Relaxed structures from a DFT study of an O vacancy near the interface of amorphous Al2O3 on amorphous In3GaZn2O8

They can include metastable forms and reference structures, such as a clean host or a free molecule. Learned potentials proposed many of the starting structures, and made any amorphous part.

A reaction's end (Al52Ga10H2In30O157Zn20), relaxed in r2SCAN:
271
Lattice="11 0 0 0 11 0 0 0 26.1985" pbc="T T T"
In 8.242 3.592 0.228
O 0.391 10.156 0.184
O 7.616 9.798 0.345
In 2.608 3.775 0.604
O 5.566 7.371 0.721
Zn 3.574 0.386 0.786
O 6.026 3.28 0.986
Ga 5.806 5.452 1
O 9.431 5.05 1.052
In 3.49 7.527 1.127
In 9.441 9.143 1.086
Zn 7.595 0.583 1.224
O 1.369 7.817 1.175
O 3.926 5.289 1.365
In 0.194 6.078 1.428
Zn 10.946 2.504 1.549
O 8.999 2.175 1.622
O 3.297 9.74 1.768
O 3.352 2.102 1.905
Zn 1.353 9.828 1.943
O 1.059 3.952 2.272
O 6.003 0.249 2.422
O 9.463 7.512 2.408
O 0.863 0.881 2.543
Zn 8.524 5.726 2.647
O 8.912 10.577 2.601
In 5.432 2.236 2.697
O 6.601 5.696 2.718
O 3.945 7.286 3.192
Ga 2.364 1.623 3.446
Zn 4.133 5.216 3.38
Ga 10.386 0.149 3.543
Zn 8.896 2.776 3.487
O 0.593 6.542 3.615
O 0.274 9.488 3.632
In 4.26 9.483 3.618
O 7.207 2.053 3.964
O 9.462 4.532 4.005
O 4.762 3.569 4.13
Ga 10.205 7.761 4.121
O 6.154 8.965 4.185
In 7.243 10.756 4.191
O 3.488 0.381 4.288
In 0.662 4.447 4.301
Zn 2.326 7.14 4.322
In 6.437 6.924 4.55
O 10.062 1.575 4.601
O 2.679 5.303 4.808
O 1.793 2.617 4.895
O 8.553 7.18 5.021
O 2.95 8.733 5.253
Zn 1.196 9.532 5.381
In 6.299 2.948 5.611
O 8.839 10.219 5.579
O 6.859 5.052 5.674
O 10.854 8.141 5.898
O 6.312 0.539 5.986
Zn 4.285 0.568 6.041
In 8.97 5.026 6.053
In 3.102 3.962 6.245
O 0.133 4.886 6.293
O 5.185 6.993 6.273
In 9.155 1.109 6.463
Zn 1.183 1.618 6.509
O 4.501 2.449 6.593
O 8.122 3.003 6.747
In 8.879 8.448 6.849
O 1.186 10.691 6.874
Zn 0.391 6.607 7.067
In 3.902 8.296 7.147
Zn 5.867 5.531 7.316
O 10.621 2.026 7.504
O 4.286 10.351 7.616
O 2.12 2.854 7.75
O 9.373 6.457 7.652
O 1.791 7.788 7.878
O 7.176 8.776 8.015
In 6.422 10.788 7.994
O 4.166 4.767 8.078
Ga 0.937 9.498 8.221
O 8.355 0.583 8.362
In 3.996 2.57 8.702
In 7.773 2.795 8.847
O 10.178 9.183 8.798
O 5.939 1.737 8.9
O 6.826 4.848 8.907
In 0.376 3.036 9.107
Zn 8.64 5.617 9.243
O 4.371 8.074 9.261
O 9.44 3.866 9.698
Zn 2.291 7.518 9.82
O 1.809 9.677 9.849
In 3.942 10.146 9.882
O 3.24 1.116 10.022
In 6.569 8.207 9.952
In 9.266 0.067 10.143
In 4.84 5.211 10.056
O 6.064 10.256 10.197
Ga 10.166 8.06 10.34
O 10.835 1.359 10.383
O 1.847 3.743 10.384
O 8.51 7.213 10.408
O 0.539 6.912 10.613
Zn 1.472 0.447 10.682
O 4.641 3.259 10.717
Zn 5.962 1.625 10.914
O 7.953 1.661 10.858
O 3.211 6.313 11.054
O 6.023 6.507 11.156
O 9.857 9.522 11.517
Ga 3.004 2.734 11.557
In 9.242 2.928 11.836
In 1.438 5.305 11.835
O 3.715 9.54 12.016
Zn 7.884 6.359 12.126
O 2.086 1.289 12.335
In 4.485 7.487 12.293
O 10.856 3.984 12.398
O 7.934 4.499 12.56
O 6.247 8.592 12.646
O 5.293 1.239 12.68
O 2.893 4.064 12.844
Zn 5.505 10.357 12.792
O 9.998 1.39 13.305
Ga 9.906 8.957 13.293
O 8.687 7.555 13.479
Ga 0.817 1.425 13.615
O 0.608 8.366 13.731
In 2.441 9.457 13.653
O 0.902 5.649 14.003
O 3.399 7.515 14.005
Al 10.947 4.207 14.123
Ga 5.866 2.056 14.2
O 5.668 3.9 14.231
Al 7.527 4.202 14.255
Zn 3.839 4.505 14.347
O 7.677 2.4 14.469
In 7.111 8.484 14.567
O 1.29 10.934 14.591
O 0.902 2.871 14.748
O 6.323 10.429 14.669
O 9.391 9.906 14.82
Al 0.73 7.07 14.94
O 9.417 4.498 14.95
In 9.115 1.063 15.215
O 7.261 5.687 15.337
O 3.028 9.36 15.729
O 10.184 7.227 15.849
O 5.215 1.552 15.916
O 4.026 5.739 15.906
Al 8.958 5.928 15.928
Al 3.618 7.613 15.855
O 5.598 7.655 15.935
O 1.896 6.856 16.218
Al 6.115 0.041 16.284
O 2.968 3.498 16.307
Al 9.739 8.932 16.302
Al 1.781 10.496 16.286
Al 5.754 5.821 16.38
Al 1.192 2.622 16.506
O 8.052 8.451 16.617
O 10.354 2.044 16.705
Al 2.35 5.168 16.702
O 7.797 0.375 16.795
O 2.003 1.115 16.904
Al 4.506 2.839 16.954
O 0.247 9.691 16.964
O 0.609 4.285 17.086
O 5.715 4.146 17.218
O 5.465 9.827 17.39
Al 9.756 3.54 17.463
O 8.864 5.113 17.498
Al 6.511 8.254 17.48
O 8.016 2.843 17.869
O 3.828 7.733 17.86
O 6.601 6.378 17.959
Al 7.247 4.424 18.108
O 2.551 10.228 18.233
Al 7.891 1.182 18.363
O 4.17 1.981 18.441
Al 4.06 9.386 18.352
O 2.522 5.289 18.456
Al 2.498 1.102 18.73
Al 0.799 9.596 18.706
O 1.392 2.549 18.851
Al 2.687 6.949 18.952
Al 1.092 4.353 19.11
O 6.447 0.555 19.189
O 1.296 7.971 19.185
O 6.797 8.524 19.238
O 10.15 3.474 19.262
O 10.131 9.073 19.332
O 9.297 0.861 19.403
O 0.013 5.722 19.523
O 0.751 0.184 19.609
Al 10.858 1.831 19.588
Al 7.186 6.797 19.683
Al 5.026 1.488 19.942
O 7.476 4.715 19.87
Al 9.403 5.031 20.043
Al 10.64 7.42 19.96
O 8.891 6.796 20.055
O 4.501 9.339 20.143
Al 6.356 9.955 20.309
Al 9.461 10.339 20.315
O 3.326 0.843 20.407
O 3.417 6.774 20.544
O 5.853 2.795 20.909
O 1.838 4.284 20.896
O 5.91 6.367 20.865
O 7.948 10.168 21.104
O 0.4 1.897 21.325
Al 6.068 4.597 21.256
Al 4.802 7.744 21.297
O 5.527 0.322 21.405
Al 0.914 0.179 21.53
Al 3.753 10.439 21.512
Al 2.922 5.485 21.628
O 2.035 9.804 21.571
O 0.115 7.417 21.681
O 9.724 4.708 21.772
O 10.371 10.389 21.809
O 6.152 8.746 21.951
Al 1.377 3.083 22.109
Al 6.431 1.657 22.231
O 4.345 4.571 22.185
Al 1.696 8.149 22.425
O 8.139 2.087 22.639
Al 0.137 5.769 22.615
O 3.639 8.287 22.598
Al 7.54 9.473 22.675
O 7.057 4.585 22.778
O 1.924 6.321 22.799
Al 8.677 3.81 22.869
O 2.782 2.39 22.985
O 0.688 4.072 23.325
O 3.933 10.867 23.336
O 1.005 0.433 23.472
Al 4.152 3.385 23.485
Al 10.423 9.946 23.5
H 7.869 6.73 23.615
O 8.942 8.848 23.568
O 7.021 10.985 23.599
O 5.553 2.297 23.651
Al 2.643 0.877 23.923
O 0.761 8.811 23.884
Al 6.644 5.757 24.067
O 10.233 5.957 24.131
O 5.125 6.491 24.054
Al 8.33 1.191 24.21
Al 4.205 7.922 24.227
Al 5.383 10.784 24.372
O 9.254 3.55 24.516
Al 9.219 7.321 24.542
O 9.785 0.286 24.581
O 5.48 9.088 24.82
Al 10.946 4.18 24.917
Al 0.463 0.753 25.346
O 4.075 3.443 25.257
O 2.861 8.099 25.351
O 2.282 0.854 25.608
O 7.406 1.807 25.576
Al 5.611 2.423 25.584
Al 1.042 8.465 25.639
O 6.86 5.066 25.666
H 7.83 7.477 25.668
O 5.052 0.743 25.791
O 0.256 2.484 25.813
O 10.284 7.85 25.87
O 1.125 5.033 25.987
Al 6.58 8.493 26.079

A reaction's end (Al52Ga10In30O157Zn20), relaxed in r2SCAN:
269
Lattice="11 0 0 0 11 0 0 0 26.1985" pbc="T T T"
O 7.566 9.448 0.2
O 0.347 10.043 0.2
In 8.25 3.503 0.402
O 5.588 7.199 0.63
In 2.598 3.746 0.661
Zn 6.955 0.193 0.804
Zn 3.599 0.317 0.781
O 9.266 5.159 1.022
Ga 5.776 5.314 1.04
O 5.999 3.188 1.104
In 3.49 7.463 1.093
O 1.317 7.702 1.137
In 9.4 9.082 1.087
O 3.895 5.231 1.406
In 0.124 5.991 1.437
Zn 0.074 2.395 1.61
O 9.201 2.232 1.713
O 3.278 9.656 1.744
O 3.318 2.026 1.908
Zn 1.341 9.703 1.948
O 1.065 3.958 2.274
O 5.867 0.105 2.417
O 9.459 7.477 2.422
O 0.886 0.779 2.563
O 8.864 10.508 2.565
Zn 8.481 5.715 2.718
In 5.372 2.123 2.764
O 6.547 5.629 2.762
O 3.947 7.258 3.16
Zn 4.162 5.185 3.415
Ga 10.341 0.084 3.499
Ga 2.362 1.537 3.472
Zn 8.896 2.722 3.536
O 0.591 6.499 3.622
O 0.257 9.428 3.628
In 4.293 9.444 3.577
O 7.184 1.961 3.932
O 9.461 4.497 4.025
Ga 10.21 7.723 4.129
In 7.277 10.697 4.15
O 4.743 3.512 4.175
O 6.167 8.919 4.209
O 3.555 0.356 4.277
In 0.669 4.422 4.322
Zn 2.333 7.109 4.298
O 10.062 1.488 4.604
In 6.439 6.886 4.584
O 2.686 5.276 4.816
O 1.79 2.572 4.886
O 8.558 7.123 5.025
O 2.959 8.707 5.227
Zn 1.196 9.487 5.373
In 6.324 2.877 5.616
O 8.849 10.156 5.577
O 6.864 4.994 5.688
O 10.863 8.095 5.904
Zn 4.317 0.512 6.046
O 6.347 0.491 5.978
In 8.977 4.985 6.072
In 3.143 3.902 6.217
O 0.137 4.842 6.313
O 5.167 6.931 6.276
In 9.176 1.037 6.473
Zn 1.191 1.584 6.516
O 4.524 2.389 6.607
O 8.143 2.946 6.74
In 8.892 8.406 6.858
O 1.19 10.654 6.86
Zn 0.404 6.567 7.075
In 3.899 8.259 7.133
Zn 5.871 5.477 7.324
O 10.628 1.99 7.508
O 4.301 10.307 7.61
O 2.132 2.829 7.738
O 9.38 6.42 7.662
O 1.8 7.759 7.873
O 7.172 8.734 7.995
In 6.437 10.755 7.994
O 4.175 4.724 8.084
Ga 0.942 9.469 8.215
O 8.367 0.546 8.377
In 4.005 2.546 8.705
In 7.787 2.766 8.844
O 10.185 9.149 8.786
O 5.953 1.709 8.905
O 6.837 4.818 8.919
In 0.388 3.017 9.1
O 4.375 8.04 9.249
Zn 8.646 5.593 9.259
O 9.45 3.843 9.699
Zn 2.295 7.505 9.82
O 1.818 9.655 9.84
In 6.569 8.173 9.931
In 3.955 10.117 9.871
O 3.257 1.086 10.01
In 4.837 5.2 10.061
In 9.273 0.066 10.168
O 6.077 10.22 10.188
Ga 10.167 8.046 10.338
O 10.855 1.342 10.379
O 1.846 3.735 10.387
O 8.512 7.198 10.411
O 0.541 6.901 10.613
Zn 1.493 0.433 10.67
O 4.641 3.245 10.719
Zn 5.964 1.621 10.915
O 7.958 1.66 10.866
O 3.213 6.308 11.061
O 6.02 6.5 11.162
O 9.858 9.512 11.513
Ga 3.007 2.741 11.564
In 9.234 2.945 11.845
In 1.437 5.305 11.839
O 3.722 9.542 12.008
Zn 7.879 6.378 12.141
O 2.096 1.289 12.326
In 4.484 7.486 12.302
O 10.841 4.009 12.41
O 7.943 4.519 12.58
O 5.297 1.24 12.68
O 6.242 8.587 12.666
O 2.899 4.074 12.845
Zn 5.506 10.357 12.791
O 10 1.396 13.288
Ga 9.911 8.966 13.295
O 8.691 7.566 13.491
Ga 0.818 1.442 13.596
In 2.447 9.485 13.65
O 0.615 8.39 13.727
O 0.904 5.67 14.012
O 3.39 7.549 14.008
Al 10.944 4.233 14.137
Ga 5.875 2.062 14.195
O 5.668 3.908 14.234
Al 7.519 4.219 14.269
Zn 3.83 4.492 14.369
O 7.686 2.417 14.461
In 7.12 8.515 14.574
O 1.294 10.961 14.585
O 0.911 2.889 14.725
O 6.332 10.463 14.669
O 9.39 9.924 14.816
Al 0.736 7.098 14.94
O 9.424 4.511 14.998
In 9.124 1.078 15.205
O 7.262 5.714 15.338
O 3.038 9.399 15.733
O 5.224 1.583 15.92
O 4.027 5.778 15.899
Al 8.955 5.974 15.937
O 10.191 7.262 15.851
Al 3.618 7.648 15.854
O 5.597 7.694 15.935
O 1.899 6.896 16.221
Al 6.125 0.075 16.287
O 2.986 3.536 16.276
Al 9.745 8.966 16.309
Al 1.791 10.54 16.281
Al 5.751 5.863 16.378
Al 1.2 2.653 16.481
O 8.057 8.475 16.62
O 10.365 2.072 16.68
Al 2.351 5.202 16.691
O 7.81 0.404 16.791
O 2.032 1.163 16.889
Al 4.52 2.883 16.945
O 0.623 4.319 17.041
O 0.254 9.74 16.954
O 5.719 4.192 17.209
Al 9.76 3.585 17.405
O 5.465 9.865 17.39
O 8.869 5.169 17.517
Al 6.508 8.291 17.481
O 8.019 2.897 17.831
O 3.821 7.771 17.862
O 6.595 6.423 17.956
Al 7.243 4.472 18.109
O 2.551 10.289 18.235
Al 7.894 1.241 18.344
Al 4.048 9.429 18.336
O 2.52 5.318 18.446
O 4.186 2.064 18.451
Al 2.526 1.169 18.718
Al 0.797 9.65 18.698
O 1.4 2.588 18.84
Al 2.668 6.982 18.942
Al 1.084 4.389 19.097
O 6.439 0.639 19.16
O 10.171 3.515 19.198
O 1.293 8.027 19.175
O 6.78 8.572 19.238
O 10.114 9.117 19.293
O 9.293 0.916 19.386
O 0.016 5.778 19.465
O 0.727 0.216 19.618
Al 10.859 1.874 19.575
Al 7.177 6.841 19.681
O 7.468 4.774 19.867
Al 10.627 7.465 19.922
Al 5.05 1.596 19.968
Al 9.403 5.065 19.964
O 8.888 6.837 20.03
O 4.481 9.405 20.13
Al 6.338 10.035 20.27
Al 9.458 10.386 20.284
O 3.324 0.936 20.403
O 3.383 6.809 20.544
O 1.821 4.329 20.908
O 5.894 6.436 20.865
O 5.871 2.887 20.982
O 7.932 10.226 21.062
O 0.392 1.935 21.314
Al 6.104 4.689 21.33
Al 4.772 7.805 21.275
O 5.539 0.413 21.378
Al 0.893 0.215 21.543
Al 3.754 10.538 21.471
O 9.799 4.676 21.646
O 0.088 7.472 21.647
O 2.045 9.857 21.57
Al 2.894 5.535 21.653
O 10.351 10.41 21.796
O 6.094 8.832 21.951
Al 1.343 3.13 22.11
O 4.336 4.655 22.242
Al 6.483 1.712 22.299
Al 1.659 8.185 22.399
Al 0.033 5.803 22.561
O 3.58 8.253 22.591
Al 7.483 9.589 22.639
O 8.147 2.301 22.687
O 7.153 4.869 22.84
O 1.822 6.329 22.813
O 2.756 2.474 23.026
Al 8.791 4.103 22.991
O 0.587 4.08 23.347
O 3.958 10.935 23.288
O 1.023 0.49 23.441
Al 4.143 3.452 23.527
O 8.843 8.835 23.495
Al 10.317 9.898 23.461
O 6.998 0.099 23.552
O 5.569 2.404 23.695
O 9.696 5.887 23.8
Al 2.654 0.911 23.892
O 0.703 8.831 23.871
O 5.078 6.503 24.142
Al 4.12 7.922 24.213
Al 8.529 1.492 24.252
Al 6.635 5.841 24.256
Al 5.388 10.797 24.335
Al 9.02 7.325 24.519
O 9.799 0.274 24.557
O 9.322 3.33 24.606
O 5.377 9.1 24.797
Al 0.056 3.809 24.981
Al 0.523 0.57 25.323
O 4.023 3.404 25.311
O 2.787 8.04 25.341
O 2.346 0.615 25.562
O 7.441 1.761 25.647
Al 5.656 2.516 25.594
O 6.695 4.735 25.631
Al 0.971 8.386 25.619
O 5.161 0.735 25.827
O 10.189 7.761 25.782
Al 6.564 8.163 25.752
O 0.424 2.285 25.852
O 1.018 4.914 25.974

A reaction's end (Al52Ga10H2In30O157Zn20), relaxed in HSE06:
271
Lattice="11 0 0 0 11 0 0 0 26.1985" pbc="T T T"
O 7.559 9.459 0.178
O 0.329 10.039 0.191
In 8.229 3.513 0.406
H 8.042 6.781 0.637
O 5.495 7.261 0.58
In 2.63 3.744 0.673
Zn 6.938 0.187 0.774
Zn 3.584 0.314 0.767
Ga 5.77 5.396 1.032
O 6.011 3.19 1.054
O 9.337 5.08 1.103
H 7.625 7.144 1.145
In 3.446 7.485 1.081
O 1.285 7.688 1.106
In 9.379 9.058 1.083
O 3.908 5.234 1.408
In 0.164 5.956 1.462
Zn 0.063 2.401 1.6
O 9.186 2.228 1.701
O 3.261 9.66 1.749
O 3.331 2.018 1.91
Zn 1.325 9.71 1.934
O 1.092 3.942 2.287
O 5.883 0.122 2.406
O 9.533 7.469 2.433
O 0.886 0.787 2.566
O 8.881 10.463 2.585
In 5.416 2.132 2.721
O 6.568 5.689 2.751
Zn 8.529 5.679 2.786
O 3.917 7.262 3.135
Zn 4.171 5.164 3.414
Ga 10.355 0.063 3.497
Ga 2.377 1.525 3.473
Zn 8.916 2.675 3.539
O 0.62 6.469 3.636
O 0.293 9.428 3.645
In 4.271 9.42 3.579
O 7.192 1.941 3.939
O 4.793 3.489 4.131
O 9.484 4.448 4.064
Ga 10.254 7.718 4.131
O 6.156 8.92 4.181
In 7.275 10.69 4.153
O 3.523 0.311 4.293
In 0.691 4.403 4.332
Zn 2.359 7.074 4.322
O 10.062 1.443 4.62
In 6.471 6.9 4.601
O 2.723 5.239 4.837
O 1.802 2.559 4.892
O 8.578 7.116 5.006
O 2.969 8.677 5.246
Zn 1.221 9.483 5.395
In 6.323 2.878 5.594
O 8.82 10.154 5.61
O 6.885 4.988 5.684
O 10.865 8.093 5.906
Zn 4.339 0.512 6.04
O 6.355 0.488 5.987
In 8.993 4.944 6.086
In 3.109 3.892 6.27
O 0.161 4.846 6.306
O 5.194 6.936 6.274
In 9.17 1.028 6.491
Zn 1.176 1.579 6.527
O 4.528 2.404 6.6
O 8.118 2.929 6.749
In 8.901 8.389 6.843
O 1.167 10.649 6.882
Zn 0.396 6.568 7.079
In 3.914 8.249 7.132
Zn 5.872 5.457 7.313
O 10.605 2.056 7.473
O 9.366 6.392 7.648
O 4.332 10.285 7.602
O 2.138 2.796 7.773
O 1.804 7.753 7.873
O 7.192 8.729 7.971
In 6.457 10.745 7.993
O 4.174 4.709 8.086
Ga 0.941 9.455 8.229
O 8.375 0.548 8.406
In 4.023 2.514 8.703
In 7.781 2.763 8.848
O 10.193 9.116 8.784
O 5.964 1.7 8.928
O 6.825 4.809 8.924
In 0.366 2.987 9.115
O 4.389 8.018 9.223
Zn 8.637 5.58 9.259
O 9.432 3.822 9.717
Zn 2.261 7.508 9.824
O 1.842 9.63 9.838
In 6.559 8.138 9.868
In 3.978 10.085 9.855
O 3.302 1.04 9.987
In 4.805 5.21 10.052
In 9.26 0.089 10.209
O 6.088 10.165 10.171
O 10.897 1.275 10.318
Ga 10.136 8.052 10.343
O 1.786 3.767 10.396
O 8.491 7.188 10.409
O 0.51 6.914 10.639
Zn 1.55 0.425 10.667
O 4.595 3.259 10.71
Zn 5.947 1.639 10.93
O 7.962 1.677 10.893
O 3.191 6.318 11.053
O 5.986 6.516 11.139
O 9.819 9.513 11.521
Ga 2.962 2.818 11.569
In 1.39 5.333 11.85
In 9.185 2.985 11.89
O 3.707 9.539 12.019
Zn 7.832 6.421 12.16
O 2.09 1.353 12.307
In 4.457 7.487 12.294
O 10.817 4.008 12.433
O 7.921 4.555 12.618
O 5.335 1.227 12.696
O 6.197 8.552 12.732
O 2.882 4.141 12.845
Zn 5.491 10.339 12.815
O 10.008 1.419 13.303
Ga 9.892 8.979 13.309
O 8.664 7.599 13.511
Ga 0.829 1.463 13.599
O 0.596 8.404 13.746
In 2.441 9.457 13.664
O 0.853 5.694 14
O 3.384 7.54 14.011
Ga 5.887 2.048 14.215
Al 10.932 4.237 14.158
O 5.659 3.89 14.258
Al 7.498 4.225 14.298
Zn 3.824 4.477 14.389
O 7.693 2.425 14.461
In 7.096 8.522 14.604
O 1.334 10.976 14.565
O 0.918 2.903 14.737
O 6.334 10.471 14.692
O 9.398 9.951 14.827
O 9.419 4.51 15.034
Al 0.715 7.105 14.951
In 9.129 1.096 15.212
O 7.254 5.709 15.367
O 3.028 9.389 15.735
O 5.233 1.586 15.938
O 4.022 5.78 15.916
O 10.173 7.273 15.863
Al 3.606 7.639 15.859
Al 8.946 5.98 15.956
O 5.591 7.69 15.953
O 1.888 6.885 16.215
Al 6.133 0.08 16.308
O 2.99 3.542 16.283
Al 9.736 8.98 16.31
Al 1.793 10.545 16.273
Al 5.741 5.866 16.401
Al 1.195 2.661 16.499
O 8.046 8.494 16.623
O 10.36 2.089 16.679
Al 2.349 5.204 16.705
O 7.815 0.426 16.794
O 2.025 1.166 16.885
O 0.255 9.746 16.942
Al 4.522 2.888 16.957
O 0.623 4.331 17.039
O 5.715 4.198 17.229
Al 9.758 3.602 17.403
O 5.465 9.863 17.396
O 8.871 5.185 17.538
Al 6.503 8.29 17.49
O 8.022 2.917 17.834
O 3.807 7.772 17.861
O 6.594 6.426 17.966
Al 7.243 4.487 18.118
O 2.549 10.294 18.221
Al 7.893 1.262 18.345
Al 4.04 9.428 18.327
O 4.176 2.068 18.456
O 2.508 5.326 18.455
Al 2.517 1.172 18.714
Al 0.796 9.658 18.684
O 1.396 2.599 18.818
Al 2.658 6.989 18.946
O 6.434 0.656 19.148
Al 1.069 4.398 19.096
O 10.178 3.529 19.194
O 1.286 8.037 19.168
O 6.766 8.568 19.241
O 10.114 9.13 19.278
O 9.298 0.93 19.372
O 0.009 5.792 19.458
O 0.735 0.231 19.592
Al 10.861 1.885 19.561
Al 7.171 6.842 19.693
O 7.464 4.789 19.874
Al 10.622 7.478 19.914
Al 5.045 1.602 19.968
Al 9.399 5.082 19.955
O 8.884 6.85 20.025
O 4.47 9.413 20.118
Al 6.325 10.041 20.26
Al 9.453 10.4 20.263
O 3.313 0.942 20.397
O 3.381 6.814 20.541
O 1.805 4.341 20.909
O 5.889 6.439 20.877
O 5.871 2.892 20.983
O 7.925 10.246 21.033
O 0.405 1.942 21.295
Al 6.096 4.693 21.344
Al 4.767 7.813 21.272
O 5.531 0.423 21.361
Al 0.9 0.223 21.51
Al 3.747 10.542 21.454
O 9.795 4.685 21.635
Al 2.888 5.541 21.649
O 0.089 7.479 21.633
O 2.04 9.861 21.555
O 10.353 10.434 21.762
O 6.09 8.854 21.925
Al 1.328 3.144 22.109
O 4.32 4.646 22.235
Al 6.485 1.717 22.299
Al 1.652 8.192 22.39
Al 0.027 5.812 22.541
O 3.571 8.259 22.584
Al 7.475 9.618 22.611
O 8.142 2.332 22.691
O 1.812 6.335 22.803
O 7.14 4.881 22.853
O 2.731 2.486 23.036
Al 8.793 4.15 23
O 0.566 4.089 23.346
O 3.939 10.952 23.262
O 1.004 0.48 23.425
O 8.851 8.886 23.444
Al 10.33 9.945 23.432
O 6.975 0.116 23.518
Al 4.133 3.45 23.524
O 5.555 2.401 23.688
O 9.674 5.912 23.761
Al 2.631 0.91 23.875
O 0.685 8.841 23.851
O 5.048 6.494 24.123
Al 8.547 1.542 24.248
Al 6.63 5.89 24.246
Al 4.1 7.917 24.21
Al 5.372 10.802 24.294
Al 9.005 7.376 24.436
O 9.793 0.302 24.538
O 9.32 3.36 24.614
O 5.358 9.111 24.757
Al 0.065 3.798 24.987
Al 0.511 0.564 25.317
O 4.029 3.396 25.309
O 2.756 8.047 25.326
O 2.332 0.608 25.543
O 7.433 1.777 25.62
Al 5.639 2.476 25.578
Al 0.935 8.388 25.598
O 6.761 4.87 25.685
O 10.142 7.787 25.738
Al 6.543 8.188 25.717
O 5.153 0.713 25.806
O 0.407 2.27 25.845
O 1.041 4.878 25.988
